Relaxed structures from a DFT study of an O vacancy near the interface of orthorhombic Hf0.5Zr0.5O2(100) on amorphous SiO2

They can include metastable forms and reference structures, such as a clean host or a free molecule. Learned potentials proposed many of the starting structures, and made any amorphous part.

A periodic cell (Hf25O173Si37Zr25, charge -2), relaxed in HSE06:
260
Lattice="11.3069 0 0 0.0483 11.343 0 0 0 25.8547" pbc="T T T"
O 9.703 7.975 0.032
O 11.22 10.231 0.05
O 6.75 1.057 0.181
O 2.899 5.991 0.17
O 4.966 7.634 0.25
O 9.323 1.885 0.29
O 0.371 6.786 0.319
O 7.279 8.843 0.257
O 4.914 4.142 0.398
O 2.463 10.918 0.384
Zr 2.405 1.829 0.98
Zr 9.12 4.128 0.977
Hf 1.111 4.984 1.005
Hf 3.571 9.305 1.11
Zr 11.305 8.585 1.231
Zr 4.654 5.829 1.333
Zr 6.84 10.685 1.309
Hf 5.907 2.787 1.375
Hf 8.231 7.394 1.417
Hf 10.464 0.594 1.454
O 8.796 10.747 1.746
O 4.237 1.622 1.787
O 10.913 3.711 1.856
O 6.6 6.202 1.871
O 1.872 8.451 1.888
O 7.682 3.324 2.431
O 2.008 3.397 2.445
O 5.317 10.08 2.417
O 0.936 1.083 2.458
O 3.17 5.573 2.649
O 8.89 5.607 2.588
O 9.904 7.927 2.575
O 6.466 1.02 2.741
O 4.156 7.902 2.676
O 11.029 10.228 2.693
O 0.693 6.149 2.923
O 5.279 4.07 2.982
O 7.485 8.701 2.951
O 3.022 10.735 3.014
O 9.791 1.63 3.095
Zr 4.593 0.521 3.646
Zr 0.249 2.845 3.64
Zr 7.058 5.123 3.672
Zr 2.429 7.318 3.652
Zr 9.273 9.688 3.75
Hf 7.945 1.817 4.035
Hf 3.417 4.081 4.041
Hf 10.304 6.298 4.043
Hf 5.655 8.59 3.99
Hf 1.271 10.872 4.001
O 3.506 2.004 4.46
O 10.345 4.245 4.535
O 5.835 6.536 4.464
O 1.263 8.786 4.492
O 8.112 11.11 4.521
O 0.511 1.276 5.016
O 7.293 3.565 5.046
O 5.069 10.35 5.034
O 2.749 5.813 5.119
O 9.569 8.089 5.062
O 1.659 3.554 5.226
O 8.469 5.832 5.215
O 6.183 1.301 5.307
O 3.96 8.077 5.272
O 10.738 10.348 5.258
O 9.177 2.035 5.732
O 4.688 4.274 5.696
O 0.191 6.524 5.701
O 6.967 8.822 5.659
O 2.493 11.099 5.694
Zr 2.28 1.826 6.337
Zr 9.086 4.099 6.314
Zr 4.575 6.347 6.317
Zr 0.085 8.61 6.297
Zr 6.844 10.912 6.306
Hf 10.361 0.609 6.588
Hf 8.116 7.441 6.623
Hf 3.653 9.695 6.634
Hf 5.831 2.878 6.681
Hf 1.362 5.115 6.713
O 6.435 6.247 7.111
O 1.933 8.594 7.111
O 8.672 10.781 7.133
O 4.128 1.736 7.179
O 10.886 3.993 7.249
O 0.81 1.115 7.572
O 9.887 7.992 7.647
O 7.594 3.462 7.686
O 3.133 5.699 7.663
O 5.419 10.236 7.665
O 8.815 5.712 7.834
O 11.037 10.217 7.814
O 6.534 1.162 7.929
O 1.991 3.416 7.905
O 4.267 7.997 7.875
O 9.709 1.601 8.332
O 0.749 6.372 8.279
O 7.517 8.584 8.325
O 5.219 3.956 8.404
O 3.075 10.84 8.35
Zr 6.992 5.196 8.93
Zr 2.492 7.455 8.892
Zr 9.227 9.779 8.886
Zr 4.78 0.639 8.967
Zr 11.167 2.878 9.053
Hf 1.224 10.884 9.126
Hf 10.238 6.5 9.228
Hf 5.71 8.686 9.318
Hf 7.97 2.006 9.386
Hf 3.387 3.989 9.362
O 1.24 8.841 9.635
O 5.717 6.612 9.678
O 8.302 0.001 10.023
O 3.532 1.926 9.969
O 0.625 1.265 10.091
O 10.78 4.637 10.105
O 2.703 5.816 10.188
O 9.584 8.217 10.234
O 10.715 10.443 10.339
O 5.132 10.455 10.271
O 8.449 5.953 10.352
O 7.177 3.72 10.461
O 6.153 1.439 10.585
O 3.88 8.19 10.556
O 1.726 3.505 10.722
O 7.04 8.994 10.934
O 0.111 6.795 10.987
O 4.646 4.305 11.053
O 2.239 10.863 11.098
Zr 9.073 4.146 11.377
Zr 4.43 6.368 11.431
Zr 2.165 1.582 11.512
Zr 0.174 8.795 11.45
Hf 9.919 0.475 11.614
Hf 1.066 5.241 11.727
Zr 6.749 11.002 11.668
Hf 8.258 7.55 11.83
Hf 5.952 3.061 12.097
O 6.376 6.394 12.125
Hf 3.384 9.563 12.283
O 1.826 8.378 12.354
O 0.233 1.476 12.582
O 10.785 3.927 12.564
O 8.451 11.179 12.614
O 2.888 5.828 12.722
O 9.894 8.266 12.864
O 10.933 10.427 12.939
O 3.462 0.949 12.957
O 8.793 5.878 12.974
O 6.083 1.281 13.123
O 5.204 10.4 13.101
O 7.466 3.843 13.244
O 4.599 7.718 13.176
O 1.854 3.21 13.311
Si 0.247 2.83 13.431
Si 6.105 7.252 13.535
O 7.28 8.311 13.495
O 4.506 3.414 13.563
O 0.705 5.842 13.684
Si 4.796 0.517 13.77
Si 10.313 9.36 13.996
Si 7.844 5.202 14.099
Si 2.185 6.129 14.206
O 2.778 9.896 14.204
Si 3.136 3.522 14.356
O 6.512 6.058 14.597
O 0.292 8.84 14.813
O 11.02 2.629 14.899
O 2.83 4.921 15.09
O 2.443 7.43 15.111
Si 1.883 8.95 15.128
O 9.193 9.633 15.144
O 4.774 0.705 15.402
O 2.869 2.401 15.51
O 8.703 5.018 15.472
O 0.389 0.282 16.021
Si 11.069 1.743 16.231
Si 4.121 1.86 16.353
O 5.082 3.173 16.54
O 9.542 7.369 16.459
Si 9.238 8.955 16.622
O 9.525 1.535 16.667
Si 9.413 5.781 16.705
O 1.813 9.511 16.684
O 10.8 5.012 17.059
Si 0.59 10.454 17.148
O 0.536 2.626 17.345
O 7.514 3.081 17.338
O 7.819 9.153 17.447
O 10.477 9.675 17.404
Si 6.053 3.597 17.749
O 3.707 1.417 17.87
Si 8.703 2.171 17.892
Si 11.079 3.819 18.126
O 8.638 5.593 18.103
O 6.105 5.172 18.15
O 0.924 11.268 18.52
O 8.059 0.969 18.744
O 9.734 3.11 18.727
Si 7.103 8.919 18.905
Si 7.348 5.818 19.002
O 5.571 2.776 19.056
O 5.488 9.064 19.2
Si 4.271 1.864 19.335
O 0.656 4.342 19.347
O 7.324 7.385 19.317
O 1.297 6.897 19.709
O 7.816 9.956 19.922
Si 8.467 0.061 20.007
Si 0.338 10.93 19.983
O 4.727 0.55 20.134
O 0.55 9.353 20.12
O 10.093 11.254 20.063
O 3.31 2.662 20.387
O 7.467 5.061 20.419
Si 1.171 5.432 20.386
O 3.098 8.724 20.419
Si 1.566 8.226 20.596
Si 4.705 8.799 20.62
O 2.64 5.082 20.92
O 0.99 0.419 21.159
O 5.083 4.352 21.248
O 8.03 0.845 21.324
Si 3.57 3.892 21.445
O 5.207 7.458 21.374
Si 4.694 0.179 21.713
Si 6.595 4.614 21.7
O 0.205 5.522 21.684
O 5.068 9.953 21.699
O 1.098 7.929 22.119
O 7.246 3.249 22.244
O 3.268 0.437 22.361
O 5.76 1.065 22.539
Si 7.259 1.657 22.451
Si 1.695 0.645 22.583
O 6.529 5.775 22.828
Si 0.482 6.614 22.861
Si 5.485 7.019 22.915
O 3.346 3.648 23.032
O 1.379 2.119 23.167
O 4.117 6.656 23.668
O 10.429 6.763 23.707
O 1.253 10.906 23.691
O 8.089 1.409 23.812
O 6.179 8.217 23.77
O 1.654 6.207 23.869
Si 2.488 2.839 24.16
Si 2.861 6.938 24.693
O 3.291 1.722 24.975
O 2.707 8.467 25.169
Si 7.938 1.904 25.319
Si 10.214 6.439 25.303
Si 5.889 8.669 25.283
Si 1.155 11.079 25.284
O 1.865 3.572 25.513
O 10.7 4.804 25.562
O 7.452 3.405 25.66
O 5.222 10.094 25.66
O 0.591 1.2 25.79
O 8.658 5.894 25.832

A periodic cell (Hf50O347Si74Zr50, charge +2), relaxed in HSE06:
521
Lattice="11.3553 11.343 0 -11.2586 11.343 0 0 0 25.8547" pbc="T T T"
O -1.614 7.98 0.022
O -1.573 19.315 0.023
O -0.1 10.252 0.073
O -0.05 21.59 0.051
O 2.885 5.999 0.151
O -6.352 7.646 0.246
O 4.961 7.645 0.231
O -4.51 12.394 0.197
O 6.797 12.4 0.185
O 2.921 17.337 0.182
O 0.35 6.779 0.32
O -4.038 8.84 0.26
O 7.27 8.841 0.265
O -1.946 13.214 0.296
O 9.366 13.22 0.283
O 0.383 18.105 0.336
O -8.849 10.916 0.384
O 2.455 10.919 0.387
O -6.358 15.461 0.428
O 4.95 15.468 0.417
Zr -2.185 4.115 0.941
Hf 1.099 4.969 0.944
Hf 1.137 16.295 0.95
Hf 3.561 9.284 1.05
Zr -8.835 13.166 0.952
Zr 2.467 13.168 0.955
Zr -2.141 15.449 0.962
Hf -7.749 9.283 1.058
Zr -0.011 8.584 1.21
Zr 0.035 19.926 1.198
Zr 4.65 5.839 1.286
Zr -4.467 10.675 1.293
Zr 6.835 10.683 1.287
Zr 4.698 17.176 1.298
Hf -3.076 7.388 1.399
Hf 10.515 11.934 1.432
Hf -5.337 14.111 1.379
Hf 5.968 14.114 1.365
Hf -3.031 18.731 1.406
Hf -0.793 11.937 1.454
O -0.39 3.706 1.842
O -2.511 10.739 1.775
O 8.794 10.738 1.758
O -7.008 12.943 1.798
O 4.292 12.951 1.798
O -4.716 6.2 1.878
O 1.862 8.459 1.898
O -0.349 15.038 1.863
O -4.669 17.536 1.882
O 1.903 19.794 1.899
O 2.026 3.397 2.446
O -5.983 10.085 2.421
O 5.321 10.092 2.421
O 2.069 14.743 2.45
O 7.744 14.663 2.431
O 0.934 1.081 2.463
O 0.98 12.427 2.483
O -3.563 14.658 2.454
O -2.414 5.601 2.582
O -1.402 7.923 2.564
O -2.369 16.944 2.598
O -1.35 19.263 2.566
O 3.216 5.583 2.653
O -7.152 7.917 2.665
O 4.161 7.916 2.657
O -0.279 10.224 2.724
O 3.274 16.924 2.675
O -0.226 21.563 2.692
O -4.769 12.353 2.777
O 6.529 12.362 2.752
O 0.715 6.149 2.934
O 0.762 17.479 2.95
O -3.815 8.696 2.964
O 7.488 8.686 2.967
O -8.288 10.736 3.042
O -5.954 15.37 3.023
O 5.35 15.371 3.014
O -1.507 1.621 3.105
O 3.013 10.746 3.063
O -1.46 12.962 3.133
Zr 0.262 2.839 3.602
Zr -4.244 5.105 3.642
Zr 2.427 7.327 3.609
Zr -6.665 11.841 3.616
Zr 4.642 11.851 3.619
Zr 0.313 14.178 3.628
Zr 2.468 18.66 3.609
Zr -2.039 9.683 3.731
Zr 9.268 9.689 3.717
Zr -4.196 16.452 3.651
Hf 3.437 4.072 4.005
Hf -0.995 6.291 4.003
Hf -5.656 8.587 3.959
Hf 5.649 8.594 3.961
Hf -10.051 10.871 3.98
Hf 1.258 10.878 4.007
Hf -3.295 13.146 4.042
Hf 8.005 13.147 4.013
Hf 3.482 15.409 4.018
Hf -0.95 17.636 4.016
O -0.95 4.237 4.521
O -5.459 6.534 4.48
O 5.839 6.535 4.478
O 1.257 8.789 4.517
O 8.111 11.097 4.535
O -7.737 13.328 4.477
O 3.56 13.326 4.488
O -0.909 15.577 4.543
O 1.315 20.132 4.516
O -3.169 11.1 4.58
O 0.525 1.277 5.033
O -1.72 8.082 5.049
O -6.227 10.34 5.04
O 5.072 10.345 5.045
O 2.771 5.809 5.112
O 0.561 12.62 5.068
O -3.94 14.897 5.081
O 7.36 14.893 5.058
O 2.81 17.152 5.126
O -1.677 19.433 5.058
O 1.689 3.544 5.219
O -2.825 5.815 5.208
O 1.735 14.887 5.239
O -2.779 17.165 5.222
O -7.345 8.072 5.266
O 3.951 8.082 5.26
O -0.582 10.366 5.343
O 6.255 12.629 5.344
O -0.533 21.714 5.272
O -5.038 12.628 5.373
O 0.197 6.529 5.71
O -4.316 8.831 5.665
O 6.971 8.821 5.673
O -8.822 11.089 5.72
O 2.476 11.089 5.743
O -6.555 15.6 5.714
O 4.748 15.602 5.714
O 0.237 17.87 5.725
O -2.073 13.358 5.807
O 9.237 13.362 5.75
Zr -2.187 4.067 6.274
Zr 4.595 6.344 6.258
Zr 0.091 8.608 6.278
Zr -4.43 10.876 6.294
Zr 6.865 10.883 6.284
Zr -8.95 13.141 6.262
Zr 2.359 13.136 6.296
Zr -2.138 15.428 6.295
Zr 4.637 17.673 6.265
Zr 0.128 19.968 6.264
Hf 1.38 5.126 6.632
Hf -3.173 7.42 6.561
Hf -7.654 9.671 6.595
Hf 3.663 9.682 6.613
Hf 10.422 11.966 6.604
Hf 1.426 16.479 6.646
Hf -3.126 18.771 6.583
Hf -0.891 11.961 6.667
Hf -5.379 14.232 6.655
Hf 5.915 14.21 6.657
O -4.872 6.252 7.111
O 1.933 8.574 7.141
O -4.82 17.574 7.11
O 1.976 19.91 7.139
O -0.353 3.995 7.172
O 8.687 10.837 7.175
O -7.107 13.092 7.184
O 4.189 13.086 7.202
O -0.307 15.321 7.193
O -2.643 10.857 7.286
O 0.838 1.131 7.599
O -1.417 7.964 7.627
O -1.357 19.302 7.642
O 3.166 5.654 7.675
O -5.897 10.233 7.663
O 5.416 10.244 7.68
O 0.877 12.481 7.658
O -3.614 14.778 7.747
O 7.684 14.776 7.715
O 3.203 17.009 7.692
O -2.527 5.68 7.809
O 4.298 7.98 7.847
O -2.473 17.037 7.841
O -0.216 21.562 7.831
O 2 3.393 7.912
O -7.03 7.981 7.857
O -0.297 10.224 7.943
O 2.049 14.75 7.928
O -4.721 12.5 8.02
O 6.572 12.511 7.988
O 0.782 6.288 8.312
O -3.771 8.574 8.303
O 7.531 8.569 8.319
O 0.818 17.614 8.348
O -1.524 1.758 8.415
O -8.224 10.818 8.379
O 3.07 10.816 8.387
O -5.989 15.306 8.42
O 5.311 15.324 8.41
O -1.489 13.096 8.522
Zr 2.541 7.424 8.844
Zr 0.19 2.865 8.925
Zr -4.351 5.212 8.888
Zr -2.092 9.709 8.945
Zr 9.222 9.744 8.881
Zr -6.544 12.009 8.906
Zr 0.244 14.267 8.943
Zr -4.302 16.585 8.904
Zr 2.55 18.785 8.87
Zr 4.803 11.979 8.968
Hf -1.081 6.375 9.108
Hf -10.086 10.827 9.144
Hf -5.601 8.685 9.232
Hf 1.245 10.818 9.204
Hf -1.04 17.771 9.174
Hf 3.444 4.044 9.305
Hf 5.718 8.72 9.285
Hf 7.991 13.277 9.346
Hf 3.492 15.409 9.322
Hf -3.35 13.328 9.367
O -5.57 6.63 9.671
O 5.717 6.62 9.682
O 1.276 8.766 9.67
O 1.286 20.132 9.669
O -0.971 4.344 9.81
O -0.958 15.697 9.834
O 8.29 11.289 9.945
O -7.721 13.319 9.94
O 3.587 13.339 9.948
O 0.632 1.207 10.122
O 2.747 5.818 10.226
O -1.65 8.098 10.168
O -2.896 11.329 10.241
O 0.6 12.573 10.192
O -1.637 19.51 10.227
O -6.101 10.484 10.266
O 5.131 10.464 10.301
O 2.804 17.192 10.254
O -2.873 5.968 10.368
O -3.966 15.08 10.434
O 7.373 15.059 10.413
O -2.837 17.34 10.404
O -0.533 21.73 10.366
O -7.375 8.218 10.533
O 3.918 8.193 10.511
O 1.628 3.514 10.589
O -0.488 10.301 10.567
O -5.087 12.8 10.616
O 6.246 12.812 10.634
O 1.674 14.903 10.603
O -4.163 9.067 10.821
O 7.049 8.996 10.919
O 0.046 6.509 10.964
O 4.734 15.673 11.042
O 0.058 17.902 11.012
O -2.127 2.227 11.145
O -8.972 10.883 11.144
O 2.348 10.945 11.104
O -6.607 15.648 11.053
O -2.176 13.606 11.228
Zr 4.471 6.413 11.434
Zr 0.218 8.489 11.433
Zr 4.527 17.763 11.437
Zr 0.168 20.017 11.446
Zr -2.241 4.296 11.485
Hf -1.075 11.984 11.493
Zr -9.038 12.912 11.497
Zr 2.317 12.961 11.519
Zr -2.212 15.685 11.526
Zr -4.667 10.979 11.551
Hf -3.044 7.598 11.74
Zr 6.805 11.01 11.671
Hf 10.114 11.794 11.671
Hf 1.272 5.198 11.796
Hf 1.311 16.637 11.844
Hf -3.017 18.942 11.828
O -4.886 6.498 12.119
Hf -5.357 14.443 12.148
Hf 5.993 14.435 12.126
O 6.392 6.415 12.152
Hf 3.498 9.579 12.21
O 1.918 8.346 12.275
Hf -7.962 9.485 12.331
O 1.868 19.586 12.28
O -0.433 3.973 12.498
O -0.35 15.319 12.47
O 0.358 1.504 12.631
O 8.521 11.147 12.567
O -1.476 8.541 12.725
O 0.436 12.814 12.684
O 2.963 5.898 12.782
O 3.083 17.212 12.829
O 3.668 12.494 12.904
O -7.629 12.555 12.894
O -1.369 19.574 12.879
O -0.256 21.696 12.941
O -2.452 5.946 12.963
O -6.153 10.481 13.044
O -2.463 17.195 13.004
O 5.238 10.475 13.079
O -1.743 11.045 13.101
O -5.016 12.606 13.121
O -3.813 3.96 13.195
O -6.668 7.825 13.156
O 4.629 7.795 13.154
O 6.244 12.681 13.165
O -3.809 15.223 13.238
O 1.918 3.39 13.264
O 2 14.68 13.255
Si 0.324 2.899 13.426
O -4.021 8.491 13.371
Si 0.393 14.255 13.423
Si -5.152 7.391 13.514
O 7.294 8.345 13.502
O 0.716 5.928 13.637
Si 6.116 7.295 13.559
O -6.672 14.928 13.63
O 4.653 14.871 13.598
Si -6.39 11.95 13.759
Si 4.928 11.931 13.783
O 0.87 17.211 13.757
Si -1.348 9.685 13.904
O 2.795 10.061 14.035
Si -0.918 20.664 14.023
Si -3.424 5.298 14.12
Si 2.158 6.276 14.223
O 0.237 9.503 14.223
O -8.609 9.917 14.165
Si -3.44 16.561 14.166
Si 2.338 17.511 14.316
Si 3.182 3.69 14.393
Si 3.268 14.918 14.386
O -4.712 6.225 14.581
O -4.76 17.442 14.617
O 0.359 20.092 14.811
O -0.228 2.706 14.877
Si 1.73 9.232 14.894
O -0.2 14.149 14.864
O 2.199 7.675 14.979
O 2.828 5.093 15.124
O 9.213 9.641 15.133
O -2.278 9.545 15.194
O 2.962 16.288 15.174
O 2.595 18.839 15.167
Si 1.923 20.318 15.177
O -6.483 12.146 15.37
O 4.851 12.08 15.402
O -2.577 5.074 15.468
O 2.947 13.741 15.451
O -8.375 13.862 15.47
O -2.57 16.378 15.503
O -10.902 11.66 16
O 0.297 11.761 15.97
Si -0.246 1.792 16.211
Si -0.253 13.243 16.197
Si 4.172 13.223 16.369
Si -7.15 13.29 16.356
O -1.749 18.739 16.449
O -1.689 7.38 16.491
O 1.596 9.648 16.463
O 5.107 14.551 16.548
O 9.549 12.973 16.585
O -1.811 13.094 16.571
O -6.199 14.602 16.556
Si -2.042 20.326 16.636
Si -2.135 8.927 16.684
O 1.843 20.924 16.689
Si -1.878 5.798 16.754
Si -1.868 17.162 16.752
O -0.507 5.011 17.084
Si 0.456 10.592 17.096
O -0.476 16.413 17.096
Si 0.609 21.858 17.162
O 0.542 2.639 17.334
O 0.567 14.047 17.324
O 7.543 14.47 17.325
O 7.798 9.181 17.44
O -0.927 9.769 17.366
O -3.791 14.502 17.401
O -0.795 21.05 17.393
O -3.551 9.066 17.487
O -7.59 12.808 17.842
Si -5.252 15.007 17.804
Si 6.084 14.965 17.771
O 3.73 12.77 17.863
Si 8.734 13.545 17.855
Si -2.582 13.591 17.896
Si -0.224 3.81 18.148
O -2.698 5.635 18.114
O -2.665 16.966 18.122
Si -0.19 15.211 18.157
O 6.136 16.535 18.185
O -5.203 16.578 18.209
O -10.416 11.318 18.526
O 0.844 11.341 18.475
O -1.584 3.111 18.714
O -3.147 12.311 18.684
O 8.113 12.312 18.67
O -1.531 14.49 18.748
Si 7.086 8.953 18.911
Si -4.257 8.898 18.963
O 5.606 14.108 19.05
Si -3.937 17.208 19.049
Si -3.975 5.825 19.052
O -5.74 14.137 19.067
O -5.872 9.033 19.208
O 5.468 9.07 19.182
O 7.342 7.433 19.349
Si -7.039 13.221 19.334
Si 4.297 13.211 19.34
O 0.667 4.311 19.365
O -4 7.382 19.422
O 0.722 15.696 19.362
O 1.275 6.88 19.682
O 1.319 18.258 19.716
O -3.559 10 19.914
O 7.782 10.008 19.913
O 0.582 9.357 20.007
Si 0.318 10.929 19.955
Si -2.805 11.422 19.985
Si 8.492 11.45 19.977
Si 0.354 22.295 19.989
O -1.239 11.197 20.087
O 10.067 11.293 20.066
O -6.59 11.892 20.109
O 4.74 11.893 20.132
O 0.551 20.715 20.101
O -3.832 5.022 20.438
Si 1.165 5.428 20.386
O 3.09 8.695 20.4
O -8.263 8.761 20.435
O -7.988 14.02 20.392
O 3.336 14.023 20.377
O -3.802 16.431 20.449
Si 1.22 16.795 20.398
Si 1.551 8.22 20.55
Si -6.658 8.8 20.63
Si 4.691 8.791 20.602
Si 1.565 19.593 20.598
O 2.635 5.107 20.937
O 2.69 16.456 20.937
O 1.034 11.736 21.14
O -10.28 11.765 21.162
O 5.128 15.694 21.243
O -3.231 12.259 21.273
O 8.044 12.277 21.262
O -6.18 15.691 21.256
Si 3.56 3.907 21.443
O -6.174 7.453 21.386
O 5.21 7.452 21.356
Si 3.61 15.25 21.435
O 0.186 5.524 21.675
O 5.043 9.941 21.688
O -6.26 9.959 21.691
Si -6.581 11.528 21.692
Si 4.725 11.511 21.709
Si -4.675 15.966 21.723
Si 6.632 15.954 21.72
O 0.241 16.866 21.689
O 1.047 7.954 22.072
O 1.098 19.293 22.124
O -4.018 14.613 22.284
O 7.257 14.605 22.323
O -7.994 11.797 22.371
O 3.303 11.772 22.372
Si -4.009 13.016 22.43
Si 7.282 13.007 22.445
O -5.503 12.414 22.502
O 5.797 12.387 22.539
Si -9.568 11.987 22.575
Si 1.728 11.97 22.565
O -4.799 5.79 22.831
Si 0.45 6.638 22.826
Si -5.852 7.019 22.91
Si 5.476 7.032 22.897
O -4.755 17.122 22.858
Si 0.497 17.967 22.852
O 3.34 3.662 23.035
O 3.385 14.991 23.024
O 1.372 2.111 23.18
O 1.416 13.441 23.166
O 4.101 6.693 23.658
O -0.902 6.777 23.692
O -10.053 10.901 23.688
O 1.233 10.901 23.693
O 4.151 17.994 23.698
O -0.862 18.097 23.706
O -5.148 8.223 23.759
O 6.18 8.231 23.754
O -3.19 12.733 23.804
O 8.128 12.717 23.8
O 1.619 6.243 23.853
O 1.662 17.561 23.879
Si 2.49 2.836 24.139
Si 2.531 14.17 24.131
Si 2.838 6.947 24.663
Si 2.88 18.272 24.686
O -7.957 13.075 24.979
O 3.341 13.069 24.977
O 2.679 8.47 25.179
O 2.72 19.801 25.185
Si -1.108 6.443 25.277
Si -5.423 8.674 25.264
Si 5.894 8.676 25.258
Si -10.155 11.084 25.271
Si 1.145 11.087 25.278
Si -3.327 13.232 25.304
Si 7.984 13.234 25.294
Si -1.069 17.771 25.291
O 1.864 3.568 25.503
O -0.617 4.799 25.534
O 1.906 14.907 25.495
O -0.579 16.123 25.547
O -6.09 10.095 25.662
O 5.222 10.097 25.656
O -3.813 14.731 25.675
O 7.498 14.735 25.656
O 0.599 1.204 25.797
O -2.655 5.893 25.829
O 0.641 12.549 25.809
O -2.612 17.226 25.846
